Relaxed structures from a DFT study of C in place of N at the 180° domain wall on (21-30) in wurtzite AlN

They can include metastable forms and reference structures, such as a clean host or a free molecule. Learned potentials proposed many of the starting structures, and made any amorphous part.

The defect with the wall at one place (Al162CN161, charge -1), relaxed in r2SCAN+rVV10:
324
Lattice="14.9181 0 0 0 8.2116 0 -0.0002 2.931 27.5021" pbc="T T T"
N 2.645 0.242 0.381
N 7.616 0.241 0.377
N 12.587 0.242 0.378
Al 4.558 0.253 0.381
Al 9.531 0.253 0.377
Al 14.502 0.254 0.381
N 0.157 1.984 0.725
Al 2.071 1.971 0.721
N 5.13 1.985 0.72
Al 7.045 1.971 0.717
N 10.1 1.985 0.717
Al 12.016 1.973 0.716
N 2.641 5.529 1.402
Al 4.56 5.531 1.406
N 7.612 5.527 1.399
Al 9.533 5.53 1.402
N 12.583 5.529 1.4
Al 14.503 5.532 1.407
N 0.169 7.281 1.716
Al 2.055 7.274 1.703
N 5.143 7.28 1.715
Al 7.03 7.274 1.701
N 10.114 7.28 1.713
Al 12.001 7.275 1.701
N 2.654 2.591 2.395
Al 4.544 2.589 2.386
N 7.626 2.59 2.392
Al 9.516 2.589 2.384
N 12.597 2.591 2.392
Al 14.488 2.589 2.387
N 0.167 4.343 2.732
Al 2.058 4.347 2.722
N 5.14 4.343 2.732
Al 7.032 4.347 2.721
N 10.112 4.343 2.73
Al 12.003 4.348 2.721
N 2.648 7.868 3.404
Al 4.545 7.869 3.407
N 7.621 7.867 3.403
Al 9.517 7.869 3.406
N 12.593 7.868 3.403
Al 14.49 7.87 3.407
N 0.162 1.416 3.746
Al 2.06 1.414 3.745
N 5.135 1.416 3.745
Al 7.033 1.413 3.744
N 10.107 1.416 3.745
Al 12.005 1.414 3.744
N 2.649 4.932 4.42
Al 4.546 4.931 4.423
N 7.622 4.931 4.42
Al 9.518 4.931 4.422
N 12.593 4.931 4.42
Al 14.49 4.931 4.423
N 0.161 6.691 4.757
Al 2.061 6.692 4.755
N 5.135 6.691 4.756
Al 7.034 6.692 4.755
N 10.107 6.691 4.756
Al 12.006 6.692 4.755
N 2.648 2.001 5.438
Al 4.548 2 5.439
N 7.621 2 5.438
Al 9.52 2 5.439
N 12.593 2.001 5.438
Al 14.492 2 5.439
N 0.162 3.76 5.774
Al 2.059 3.761 5.771
N 5.135 3.76 5.774
Al 7.032 3.76 5.771
N 10.107 3.76 5.775
Al 12.004 3.761 5.772
N 2.648 7.276 6.449
Al 4.546 7.278 6.45
N 7.621 7.275 6.449
N 12.593 7.276 6.45
Al 9.519 7.278 6.451
Al 14.491 7.278 6.45
N 0.161 0.824 6.79
Al 2.058 0.822 6.787
N 5.135 0.824 6.79
Al 7.031 0.822 6.787
N 10.107 0.824 6.792
Al 12.003 0.822 6.788
N 2.654 4.349 7.463
Al 4.545 4.344 7.472
N 7.626 4.349 7.464
Al 9.518 4.344 7.473
N 12.598 4.349 7.464
Al 14.489 4.345 7.472
N 0.166 6.101 7.801
Al 2.057 6.102 7.808
N 5.14 6.101 7.801
Al 7.03 6.102 7.809
N 10.111 6.101 7.803
Al 12.002 6.103 7.81
N 2.657 1.411 8.477
Al 4.543 1.417 8.491
N 7.629 1.411 8.48
Al 9.515 1.417 8.493
N 12.6 1.412 8.48
Al 14.487 1.418 8.49
N 0.153 3.163 8.792
Al 2.073 3.16 8.787
N 5.127 3.163 8.793
Al 7.046 3.161 8.79
N 10.098 3.164 8.796
Al 12.018 3.161 8.791
N 2.644 6.706 9.473
Al 4.558 6.719 9.476
N 7.615 6.705 9.476
Al 9.531 6.719 9.479
N 12.587 6.707 9.477
Al 14.502 6.72 9.476
N 0.158 8.45 9.81
Al 2.071 8.438 9.81
N 5.131 8.45 9.814
Al 7.045 8.438 9.814
N 10.101 8.45 9.817
Al 12.016 8.439 9.816
Al 0.257 3.773 10.574
N 2.172 3.76 10.562
Al 5.23 3.772 10.575
N 7.145 3.759 10.566
Al 10.203 3.772 10.579
N 12.116 3.76 10.567
Al 2.743 5.49 10.91
N 4.659 5.503 10.903
Al 7.716 5.49 10.914
N 9.631 5.504 10.907
Al 12.689 5.491 10.916
N 14.604 5.504 10.902
N 2.176 9.047 11.58
Al 5.228 9.049 11.599
N 7.148 9.046 11.587
Al 10.2 9.049 11.604
N 12.119 9.047 11.588
Al 0.255 9.051 11.594
Al 2.757 2.581 11.896
N 4.644 2.586 11.899
Al 7.731 2.58 11.9
N 9.616 2.587 11.904
Al 12.703 2.581 11.902
N 14.59 2.588 11.896
Al 0.268 6.108 12.58
N 2.16 6.109 12.574
Al 5.241 6.106 12.579
N 7.132 6.108 12.58
Al 10.216 6.107 12.585
N 12.105 6.109 12.581
Al 2.754 7.865 12.911
N 4.647 7.86 12.914
Al 7.726 7.865 12.92
N 9.617 7.86 12.921
Al 12.699 7.866 12.922
N 14.59 7.862 12.902
Al 0.265 3.179 13.601
N 2.164 3.174 13.585
Al 5.238 3.176 13.601
N 7.135 3.174 13.591
Al 10.213 3.175 13.608
N 12.108 3.175 13.593
Al 2.747 4.932 13.938
N 4.647 4.933 13.927
Al 7.724 4.931 13.941
N 9.62 4.933 13.935
Al 12.699 4.933 13.947
N 14.596 4.936 13.928
Al 5.237 8.449 14.615
N 7.132 8.45 14.608
Al 10.209 8.447 14.625
N 12.102 8.448 14.609
Al 0.266 8.45 14.603
N 2.166 8.45 14.594
Al 2.748 1.996 14.945
N 4.649 1.997 14.942
N 9.616 1.997 14.948
N 14.594 1.995 14.93
Al 7.72 1.998 14.952
Al 12.694 1.997 14.956
Al 0.258 5.524 15.642
N 2.163 5.519 15.623
Al 5.232 5.517 15.628
N 7.128 5.516 15.624
Al 10.207 5.518 15.639
N 12.103 5.518 15.63
N 14.593 7.289 15.929
Al 2.751 7.28 15.961
N 4.651 7.275 15.956
Al 7.71 7.276 15.972
N 9.603 7.275 15.966
Al 12.7 7.28 15.981
Al 0.265 2.581 16.634
N 2.167 2.581 16.629
Al 5.231 2.583 16.645
N 7.127 2.582 16.64
N 12.098 2.582 16.641
Al 10.205 2.584 16.652
Al 2.75 4.338 16.979
N 4.65 4.342 16.973
Al 7.708 4.343 16.987
N 9.602 4.342 16.98
Al 12.7 4.343 16.995
N 14.593 4.32 16.957
N 2.191 7.881 17.632
Al 0.269 7.861 17.658
Al 5.208 7.858 17.668
N 7.113 7.86 17.661
Al 10.195 7.862 17.665
N 12.07 7.869 17.651
Al 2.748 9.624 17.995
N 4.649 9.629 18
Al 7.707 9.62 18.001
N 9.6 9.624 18.001
Al 12.699 9.611 17.998
N 14.594 9.642 17.978
Al 0.267 4.916 18.676
N 2.19 4.891 18.669
Al 5.207 4.933 18.68
N 7.113 4.928 18.678
Al 10.196 4.927 18.679
N 12.071 4.912 18.675
Al 2.673 6.686 19.017
N 4.615 6.689 19.018
Al 7.702 6.687 19.017
N 9.594 6.687 19.017
Al 12.716 6.685 19.017
C 14.623 6.683 19.018
Al 0.257 10.178 19.693
N 2.164 10.193 19.697
Al 5.228 10.208 19.696
N 7.123 10.207 19.695
Al 10.204 10.206 19.694
N 12.099 10.2 19.695
Al 2.745 3.744 20.032
N 14.595 3.715 20.039
N 4.646 3.752 20.041
Al 7.709 3.755 20.031
N 9.602 3.753 20.035
Al 12.702 3.754 20.021
Al 0.269 7.27 20.718
N 2.191 7.281 20.749
Al 5.208 7.272 20.707
N 7.114 7.274 20.713
Al 10.195 7.275 20.709
N 12.07 7.277 20.726
Al 7.709 9.033 21.047
Al 12.7 9.023 21.045
Al 2.75 9.033 21.057
N 4.65 9.04 21.058
N 9.602 9.037 21.052
N 14.593 9.043 21.086
Al 0.255 4.346 21.714
N 2.161 4.34 21.73
Al 5.23 4.339 21.728
N 7.126 4.34 21.73
Al 10.207 4.343 21.719
N 12.104 4.342 21.724
Al 2.75 6.099 22.074
N 4.65 6.096 22.078
Al 7.71 6.101 22.062
N 9.604 6.098 22.069
Al 12.701 6.106 22.054
N 14.594 6.096 22.108
Al 5.232 9.622 22.747
Al 10.207 9.62 22.738
N 12.103 9.623 22.749
Al 0.262 9.629 22.753
N 2.165 9.626 22.759
N 7.13 9.622 22.75
Al 2.747 3.173 23.08
N 4.646 3.171 23.091
Al 7.724 3.17 23.075
N 9.619 3.171 23.083
Al 12.7 3.172 23.07
N 14.595 3.177 23.095
Al 0.265 6.688 23.769
N 2.166 6.686 23.777
Al 5.235 6.688 23.759
N 7.132 6.687 23.765
Al 10.209 6.688 23.75
N 12.104 6.686 23.764
Al 2.751 8.445 24.096
N 4.65 8.447 24.108
Al 7.725 8.444 24.091
N 9.62 8.447 24.102
Al 12.699 8.445 24.089
N 14.596 8.449 24.116
Al 0.266 3.761 24.779
N 2.159 3.763 24.783
Al 5.239 3.755 24.779
N 7.131 3.76 24.776
Al 10.214 3.755 24.773
N 12.104 3.761 24.775
Al 2.756 5.514 25.123
N 4.647 5.511 25.122
Al 7.728 5.513 25.114
N 9.618 5.512 25.115
Al 12.701 5.516 25.113
N 14.591 5.513 25.133
Al 0.271 9.043 25.802
N 2.159 9.036 25.8
Al 5.243 9.041 25.798
N 7.13 9.035 25.794
Al 10.217 9.041 25.793
N 12.103 9.036 25.794
Al 2.74 10.785 26.097
N 4.662 10.787 26.111
Al 7.714 10.784 26.093
N 9.633 10.787 26.106
Al 12.688 10.785 26.092
N 14.608 10.789 26.113
Al 0.257 6.132 26.791
N 2.173 6.118 26.799
Al 5.23 6.131 26.785
N 7.146 6.117 26.791
Al 10.202 6.131 26.78
N 12.116 6.119 26.791
Al 7.716 7.85 27.119
Al 2.744 7.851 27.123
N 4.659 7.862 27.133
N 9.63 7.862 27.129
Al 12.689 7.851 27.119
N 14.604 7.863 27.136

The defect with the wall at one place (Al162CN161, charge -1), relaxed in r2SCAN+rVV10:
324
Lattice="14.9181 0 0 0 8.2116 0 -0.0002 2.931 27.5021" pbc="T T T"
N 2.64 0.242 0.373
N 7.611 0.241 0.372
N 12.584 0.242 0.368
Al 4.553 0.253 0.385
Al 9.526 0.253 0.381
Al 14.499 0.254 0.38
N 0.152 1.985 0.708
Al 2.067 1.973 0.722
N 5.125 1.985 0.714
Al 7.04 1.972 0.72
N 10.097 1.985 0.709
Al 12.013 1.972 0.717
N 2.638 5.529 1.394
Al 4.556 5.53 1.41
N 7.608 5.527 1.393
Al 9.528 5.53 1.405
N 12.58 5.529 1.386
Al 14.502 5.533 1.4
N 0.167 7.281 1.702
Al 2.054 7.274 1.708
N 5.14 7.28 1.71
Al 7.026 7.273 1.706
N 10.112 7.279 1.705
Al 11.999 7.274 1.702
N 2.651 2.59 2.387
Al 4.541 2.588 2.391
N 7.625 2.59 2.386
Al 9.515 2.588 2.385
N 12.597 2.591 2.38
Al 14.489 2.59 2.386
N 0.167 4.344 2.708
Al 2.057 4.348 2.728
N 5.14 4.342 2.727
Al 7.03 4.347 2.726
N 10.11 4.341 2.72
Al 12.002 4.347 2.717
N 2.649 7.868 3.399
Al 4.544 7.868 3.414
N 7.622 7.867 3.397
Al 9.519 7.869 3.407
N 12.593 7.867 3.391
Al 14.492 7.872 3.406
N 0.161 1.418 3.734
N 5.137 1.415 3.741
Al 7.033 1.413 3.747
N 10.11 1.415 3.733
Al 12.01 1.414 3.744
Al 2.058 1.415 3.753
N 2.655 4.93 4.415
Al 4.548 4.929 4.431
N 7.625 4.931 4.415
Al 9.521 4.93 4.421
N 12.591 4.932 4.4
Al 14.491 4.932 4.409
N 0.164 6.688 4.736
N 10.108 6.69 4.748
Al 2.063 6.69 4.762
N 5.141 6.691 4.755
Al 7.038 6.691 4.759
Al 12.008 6.689 4.751
N 2.655 2 5.436
Al 4.551 2 5.445
N 7.63 1.998 5.43
Al 9.525 1.998 5.434
N 12.594 2 5.428
Al 14.499 2.006 5.448
N 0.164 3.771 5.735
Al 2.057 3.762 5.787
N 5.154 3.756 5.772
Al 7.048 3.758 5.778
N 10.107 3.757 5.762
Al 12.007 3.762 5.767
N 2.66 7.276 6.447
N 7.63 7.275 6.446
N 12.59 7.275 6.435
Al 14.493 7.274 6.44
Al 4.553 7.277 6.458
Al 9.526 7.277 6.451
N 0.165 0.802 6.763
Al 2.057 0.825 6.802
N 5.156 0.824 6.787
Al 7.049 0.825 6.793
N 10.107 0.824 6.779
Al 12.008 0.82 6.785
N 12.566 4.362 7.438
Al 4.563 4.344 7.472
N 7.645 4.342 7.467
Al 9.55 4.34 7.474
Al 14.489 4.342 7.464
N 2.688 4.351 7.457
N 0.164 6.123 7.784
Al 2.059 6.093 7.805
N 5.157 6.106 7.807
Al 7.051 6.101 7.808
N 10.108 6.111 7.806
Al 12.009 6.106 7.801
N 2.687 1.394 8.481
Al 4.562 1.409 8.485
N 7.645 1.409 8.484
Al 9.551 1.415 8.486
N 12.567 1.372 8.476
Al 14.49 1.397 8.482
C 0.135 3.165 8.824
Al 2.041 3.167 8.823
N 5.164 3.169 8.824
Al 7.056 3.169 8.823
N 10.143 3.17 8.825
Al 12.084 3.167 8.824
N 2.659 6.682 9.501
Al 4.554 6.688 9.5
N 7.634 6.688 9.502
Al 9.529 6.69 9.502
N 12.593 6.675 9.503
Al 14.5 6.659 9.499
N 0.163 8.408 9.845
Al 2.055 8.447 9.827
N 5.155 8.446 9.842
Al 7.049 8.448 9.837
N 10.111 8.445 9.847
Al 12.013 8.437 9.838
N 2.687 3.759 10.532
Al 4.562 3.756 10.515
N 7.643 3.755 10.52
Al 9.549 3.753 10.513
Al 14.489 3.751 10.524
N 12.566 3.763 10.556
N 0.164 5.524 10.892
Al 2.057 5.505 10.851
N 5.155 5.518 10.859
Al 7.049 5.515 10.854
N 10.107 5.522 10.865
Al 12.007 5.514 10.864
N 2.654 9.036 11.53
Al 4.55 9.036 11.525
N 7.631 9.033 11.536
Al 9.527 9.032 11.534
N 12.596 9.033 11.537
Al 14.502 9.039 11.52
N 0.163 2.578 11.914
Al 2.056 2.588 11.86
N 5.153 2.58 11.875
Al 7.047 2.582 11.868
N 10.107 2.577 11.885
Al 12.007 2.581 11.88
Al 4.549 6.102 12.544
N 2.654 6.105 12.555
N 7.627 6.104 12.557
Al 9.525 6.104 12.553
N 12.592 6.108 12.566
Al 14.495 6.11 12.559
N 0.162 7.87 12.901
Al 2.057 7.865 12.876
N 5.138 7.864 12.889
Al 7.033 7.863 12.881
N 10.111 7.864 12.897
Al 12.01 7.867 12.886
N 2.653 3.168 13.57
Al 4.547 3.17 13.556
N 7.625 3.168 13.572
Al 9.521 3.17 13.566
N 12.591 3.167 13.584
Al 14.492 3.17 13.575
N 0.161 4.931 13.923
Al 2.058 4.926 13.895
N 5.137 4.928 13.908
Al 7.032 4.926 13.898
N 10.107 4.928 13.914
Al 12.005 4.926 13.903
Al 4.542 8.448 14.579
Al 9.517 8.448 14.585
N 2.652 8.454 14.581
N 7.625 8.453 14.582
N 12.597 8.456 14.589
Al 14.491 8.454 14.586
N 0.166 1.995 14.94
Al 2.055 1.997 14.919
N 5.139 1.993 14.921
Al 7.028 1.995 14.92
N 10.109 1.993 14.928
Al 12.001 1.996 14.929
N 2.653 5.517 15.6
Al 4.539 5.522 15.599
N 7.626 5.516 15.6
Al 9.513 5.522 15.604
N 12.598 5.517 15.607
Al 14.485 5.524 15.608
N 0.148 7.27 15.919
Al 2.068 7.267 15.899
N 5.123 7.269 15.912
Al 7.042 7.266 15.899
N 10.094 7.268 15.918
Al 12.016 7.266 15.904
N 2.64 2.601 16.597
Al 4.554 2.613 16.586
N 7.61 2.599 16.597
Al 9.526 2.613 16.592
N 12.582 2.6 16.605
Al 14.499 2.614 16.597
N 0.152 4.345 16.942
Al 2.067 4.332 16.925
N 5.126 4.344 16.935
Al 7.04 4.332 16.925
N 10.097 4.344 16.939
Al 12.012 4.332 16.929
Al 0.254 7.878 17.689
N 2.168 7.866 17.686
Al 5.225 7.877 17.685
N 7.139 7.865 17.685
Al 10.198 7.877 17.689
N 12.111 7.866 17.69
Al 2.74 9.597 18.024
N 4.655 9.609 18.025
Al 7.711 9.596 18.025
N 9.626 9.609 18.029
Al 12.685 9.595 18.029
N 14.599 9.608 18.033
Al 0.253 4.944 18.715
N 2.172 4.941 18.708
Al 5.223 4.943 18.711
N 7.143 4.94 18.707
Al 10.196 4.943 18.714
N 12.115 4.941 18.711
Al 2.755 6.687 19.009
N 4.642 6.693 19.021
Al 7.726 6.686 19.01
N 9.613 6.693 19.024
Al 12.7 6.686 19.012
N 14.587 6.693 19.024
Al 0.268 10.213 19.695
N 2.159 10.215 19.701
Al 5.239 10.213 19.692
N 7.13 10.214 19.701
Al 10.212 10.213 19.694
N 12.102 10.215 19.703
Al 2.753 3.76 20.03
N 4.644 3.755 20.038
Al 7.724 3.76 20.029
N 9.615 3.755 20.04
Al 12.697 3.76 20.031
N 14.589 3.755 20.041
Al 0.266 7.282 20.715
N 2.163 7.28 20.712
Al 5.238 7.282 20.714
N 7.135 7.28 20.711
Al 10.211 7.282 20.715
N 12.108 7.28 20.713
Al 2.751 9.038 21.052
N 4.649 9.04 21.053
Al 7.723 9.037 21.052
N 9.62 9.04 21.054
Al 12.696 9.037 21.053
N 14.594 9.04 21.055
Al 0.265 4.344 21.732
N 2.162 4.344 21.729
Al 5.237 4.343 21.731
N 7.134 4.344 21.728
Al 10.21 4.343 21.731
N 12.107 4.344 21.729
Al 2.749 6.105 22.064
N 4.649 6.104 22.065
Al 7.722 6.104 22.063
N 9.621 6.104 22.065
Al 12.695 6.104 22.063
N 14.594 6.104 22.065
Al 0.264 9.624 22.747
N 2.163 9.625 22.747
Al 5.236 9.624 22.747
N 7.134 9.624 22.746
Al 10.208 9.624 22.747
N 12.107 9.625 22.746
Al 2.752 3.173 23.08
N 4.648 3.173 23.083
Al 7.724 3.173 23.08
N 9.62 3.173 23.083
Al 12.697 3.173 23.079
N 14.594 3.173 23.083
Al 0.265 6.691 23.758
N 2.163 6.688 23.758
Al 5.237 6.69 23.759
N 7.134 6.688 23.758
Al 10.209 6.69 23.758
N 12.107 6.688 23.757
Al 2.752 8.446 24.096
N 4.649 8.448 24.1
Al 7.724 8.446 24.096
N 9.621 8.448 24.099
Al 12.698 8.446 24.095
N 14.595 8.448 24.098
Al 0.266 3.757 24.78
N 2.158 3.761 24.773
Al 5.238 3.756 24.782
N 7.129 3.761 24.772
Al 10.211 3.757 24.78
N 12.102 3.762 24.771
Al 2.754 5.516 25.119
N 4.644 5.513 25.111
Al 7.725 5.515 25.118
N 9.616 5.513 25.109
Al 12.699 5.515 25.116
N 14.59 5.513 25.109
Al 0.269 9.042 25.798
N 2.156 9.036 25.789
Al 5.24 9.042 25.802
N 7.127 9.035 25.788
Al 10.213 9.042 25.799
N 12.099 9.036 25.785
Al 2.738 10.786 26.1
N 4.658 10.788 26.104
Al 7.709 10.785 26.098
N 9.629 10.787 26.102
Al 12.683 10.784 26.096
N 14.603 10.787 26.1
Al 0.254 6.132 26.785
N 2.169 6.119 26.785
Al 5.225 6.131 26.787
N 7.14 6.118 26.785
Al 10.198 6.132 26.784
N 12.112 6.119 26.782
Al 7.711 7.85 27.123
Al 2.74 7.851 27.125
N 4.655 7.862 27.126
N 9.625 7.862 27.122
Al 12.685 7.85 27.118
N 14.598 7.862 27.118

The defect with the wall at one place (Al162CN161, charge -1), relaxed in r2SCAN+rVV10:
324
Lattice="14.9181 0 0 0 8.2116 0 -0.0002 2.931 27.5021" pbc="T T T"
N 2.641 0.242 0.375
N 7.614 0.241 0.374
N 12.585 0.242 0.374
Al 4.556 0.254 0.381
Al 9.528 0.254 0.38
Al 14.499 0.254 0.381
N 0.153 1.985 0.715
Al 2.068 1.972 0.718
N 5.127 1.985 0.715
Al 7.042 1.972 0.718
N 10.098 1.986 0.715
Al 12.013 1.972 0.718
N 2.637 5.528 1.395
Al 4.557 5.531 1.405
N 7.609 5.527 1.395
Al 9.529 5.531 1.405
N 12.581 5.528 1.396
Al 14.501 5.531 1.405
N 0.166 7.28 1.709
Al 2.053 7.274 1.702
N 5.14 7.28 1.71
Al 7.027 7.274 1.702
N 10.111 7.28 1.71
Al 11.998 7.274 1.703
N 2.65 2.591 2.388
Al 4.541 2.589 2.385
N 7.623 2.59 2.388
Al 9.514 2.589 2.386
N 12.595 2.591 2.388
Al 14.485 2.59 2.385
N 0.164 4.343 2.726
Al 2.055 4.347 2.721
N 5.137 4.342 2.726
Al 7.029 4.347 2.722
N 10.109 4.343 2.727
Al 12.001 4.348 2.723
N 2.646 7.868 3.397
Al 4.542 7.869 3.406
N 7.618 7.867 3.399
Al 9.515 7.869 3.408
N 12.59 7.868 3.398
Al 14.486 7.87 3.405
N 0.159 1.416 3.739
Al 2.057 1.413 3.743
N 5.133 1.416 3.74
Al 7.03 1.413 3.745
N 10.104 1.416 3.741
Al 12.002 1.414 3.746
N 2.646 4.931 4.414
Al 4.543 4.931 4.422
N 7.619 4.931 4.416
Al 9.516 4.931 4.425
N 12.591 4.931 4.416
Al 14.488 4.931 4.423
N 0.159 6.692 4.747
N 5.133 6.691 4.75
Al 2.058 6.692 4.753
Al 7.032 6.691 4.755
N 10.104 6.691 4.753
Al 12.003 6.692 4.756
N 2.646 2 5.431
Al 4.545 1.999 5.438
N 7.62 2 5.434
Al 9.519 2 5.441
N 12.59 2.001 5.435
Al 14.489 2.001 5.438
N 0.159 3.76 5.768
Al 2.055 3.76 5.771
N 5.134 3.759 5.768
Al 7.03 3.76 5.772
N 10.105 3.76 5.772
Al 12.002 3.761 5.775
N 2.647 7.276 6.44
Al 4.544 7.278 6.448
N 7.62 7.275 6.445
N 12.589 7.276 6.445
Al 14.488 7.28 6.445
Al 9.518 7.278 6.453
N 0.158 0.825 6.783
Al 2.055 0.822 6.785
N 5.134 0.823 6.785
Al 7.03 0.822 6.788
N 10.105 0.824 6.79
Al 12.002 0.823 6.792
N 2.652 4.347 7.456
Al 4.542 4.343 7.47
N 7.625 4.347 7.46
Al 9.517 4.343 7.477
N 12.595 4.349 7.462
Al 14.488 4.345 7.474
N 0.165 6.102 7.783
Al 2.054 6.101 7.803
N 5.14 6.099 7.792
Al 7.029 6.101 7.808
N 10.107 6.1 7.801
Al 11.999 6.104 7.813
N 2.656 1.411 8.47
Al 4.54 1.417 8.489
N 7.626 1.411 8.477
Al 9.514 1.417 8.497
N 12.598 1.412 8.481
Al 14.487 1.42 8.492
N 0.153 3.165 8.789
Al 2.069 3.16 8.789
N 5.125 3.162 8.787
Al 7.044 3.16 8.79
N 10.096 3.163 8.796
Al 12.019 3.163 8.799
N 2.65 6.704 9.459
Al 4.56 6.718 9.471
N 7.608 6.705 9.473
Al 9.525 6.715 9.483
N 12.581 6.71 9.471
Al 14.498 6.721 9.461
N 0.164 8.445 9.796
Al 2.074 8.432 9.805
N 5.129 8.45 9.81
Al 7.042 8.438 9.814
N 10.093 8.447 9.818
Al 12.011 8.438 9.822
Al 0.255 3.776 10.585
N 2.177 3.758 10.56
Al 5.225 3.769 10.572
N 7.137 3.756 10.563
Al 10.2 3.772 10.584
N 12.112 3.763 10.571
Al 2.746 5.492 10.903
N 4.665 5.503 10.895
Al 7.7 5.489 10.914
N 9.61 5.499 10.907
Al 12.702 5.494 10.924
N 14.614 5.516 10.866
Al 0.259 9.044 11.585
N 2.186 9.04 11.572
Al 5.222 9.046 11.598
N 7.141 9.042 11.587
Al 10.194 9.048 11.607
N 12.107 9.046 11.591
Al 2.76 2.572 11.893
N 4.648 2.584 11.895
Al 7.716 2.579 11.9
N 9.599 2.585 11.903
Al 12.707 2.58 11.908
N 14.589 2.562 11.876
Al 0.278 6.103 12.574
N 2.192 6.124 12.553
Al 5.216 6.101 12.585
N 7.113 6.105 12.583
Al 10.202 6.106 12.581
N 12.072 6.114 12.57
Al 2.755 7.865 12.912
N 4.649 7.866 12.924
Al 7.712 7.861 12.919
N 9.599 7.86 12.925
Al 12.704 7.854 12.915
N 14.593 7.878 12.9
N 2.194 3.132 13.587
Al 0.272 3.16 13.6
Al 5.212 3.178 13.604
N 7.116 3.17 13.597
Al 10.2 3.172 13.603
N 12.075 3.155 13.594
Al 2.676 4.926 13.939
N 4.618 4.932 13.938
Al 7.706 4.928 13.939
N 9.598 4.931 13.938
Al 12.719 4.927 13.938
C 14.626 4.927 13.936
Al 0.26 8.417 14.616
N 2.166 8.432 14.617
Al 5.232 8.448 14.62
N 7.126 8.446 14.617
Al 10.208 8.445 14.617
N 12.101 8.44 14.616
Al 7.71 1.996 14.95
Al 12.703 1.995 14.94
Al 2.746 1.984 14.95
N 4.649 1.992 14.961
N 9.605 1.993 14.955
N 14.597 1.955 14.958
Al 0.27 5.51 15.638
Al 5.21 5.512 15.627
N 7.116 5.515 15.634
Al 10.197 5.516 15.63
N 12.072 5.518 15.646
N 2.192 5.521 15.669
Al 2.751 7.274 15.978
N 4.651 7.28 15.979
Al 7.71 7.274 15.968
N 9.604 7.277 15.973
Al 12.702 7.264 15.966
N 14.594 7.283 16.006
Al 0.257 2.586 16.634
Al 5.231 2.58 16.649
Al 10.208 2.584 16.64
N 12.105 2.583 16.645
N 2.163 2.58 16.651
N 7.128 2.58 16.651
Al 2.751 4.34 16.994
N 4.651 4.337 16.999
Al 7.711 4.342 16.983
N 9.605 4.339 16.99
Al 12.702 4.347 16.975
N 14.595 4.337 17.028
Al 0.263 7.869 17.671
N 2.165 7.866 17.679
Al 5.234 7.863 17.666
N 7.131 7.863 17.67
Al 10.209 7.861 17.657
N 12.103 7.864 17.668
Al 2.746 9.624 18.003
N 4.646 9.622 18.012
Al 7.723 9.622 17.999
N 9.619 9.622 18.004
Al 12.699 9.623 17.994
N 14.595 9.628 18.016
Al 0.265 4.929 18.69
N 2.166 4.929 18.697
Al 5.235 4.929 18.681
N 7.132 4.93 18.685
Al 10.209 4.929 18.672
N 12.104 4.93 18.684
Al 2.749 6.689 19.02
N 4.649 6.689 19.026
Al 7.722 6.689 19.016
N 9.619 6.689 19.021
Al 12.697 6.689 19.013
N 14.595 6.692 19.035
Al 0.263 10.214 19.697
N 2.163 10.211 19.706
Al 5.236 10.209 19.696
N 7.135 10.209 19.7
Al 10.211 10.209 19.69
N 12.108 10.21 19.698
Al 2.751 3.757 20.039
N 4.65 3.756 20.043
Al 7.724 3.757 20.03
N 9.62 3.757 20.036
Al 12.697 3.758 20.029
N 14.594 3.758 20.054
Al 0.265 7.279 20.715
N 2.164 7.278 20.722
Al 5.237 7.276 20.712
N 7.135 7.277 20.716
Al 10.211 7.276 20.706
N 12.108 7.277 20.716
Al 7.725 9.036 21.047
Al 12.698 9.037 21.046
Al 2.751 9.037 21.051
N 4.65 9.036 21.058
N 9.622 9.036 21.053
N 14.595 9.038 21.06
Al 0.265 4.345 21.733
N 2.164 4.345 21.737
Al 5.239 4.343 21.728
N 7.136 4.344 21.73
Al 10.211 4.343 21.723
N 12.107 4.344 21.73
Al 2.752 6.104 22.068
N 4.65 6.103 22.071
Al 7.725 6.103 22.063
N 9.622 6.103 22.068
Al 12.697 6.103 22.063
N 14.595 6.104 22.075
Al 0.264 9.624 22.747
Al 5.238 9.622 22.746
N 7.137 9.623 22.748
Al 10.211 9.623 22.742
N 12.109 9.623 22.747
N 2.164 9.624 22.752
Al 2.754 3.172 23.081
N 4.651 3.172 23.087
Al 7.727 3.172 23.076
N 9.623 3.172 23.083
Al 12.699 3.172 23.076
N 14.595 3.172 23.09
Al 0.266 6.691 23.76
N 2.164 6.688 23.765
Al 5.239 6.69 23.758
N 7.137 6.687 23.762
Al 10.212 6.69 23.755
N 12.109 6.688 23.762
Al 2.754 8.446 24.096
N 4.651 8.448 24.104
Al 7.727 8.446 24.093
N 9.624 8.448 24.101
Al 12.699 8.446 24.093
N 14.596 8.449 24.105
Al 0.268 3.757 24.781
N 2.16 3.761 24.777
Al 5.241 3.756 24.779
N 7.133 3.761 24.774
Al 10.213 3.756 24.777
N 12.104 3.761 24.774
Al 2.756 5.515 25.118
N 4.647 5.513 25.115
Al 7.729 5.514 25.116
N 9.619 5.513 25.113
Al 12.701 5.515 25.116
N 14.591 5.513 25.116
Al 0.27 9.042 25.8
N 2.157 9.036 25.793
Al 5.244 9.042 25.799
N 7.13 9.035 25.791
Al 10.216 9.042 25.797
N 12.102 9.035 25.791
Al 2.74 10.785 26.097
N 4.661 10.787 26.107
Al 7.713 10.785 26.095
N 9.633 10.788 26.105
Al 12.685 10.785 26.096
N 14.605 10.788 26.107
Al 0.255 6.132 26.785
N 2.17 6.119 26.789
Al 5.228 6.132 26.784
N 7.144 6.118 26.787
Al 10.2 6.132 26.783
N 12.115 6.118 26.788
Al 2.741 7.85 27.121
N 4.656 7.862 27.127
Al 7.714 7.85 27.12
N 9.629 7.863 27.127
Al 12.686 7.85 27.12
N 14.601 7.863 27.128
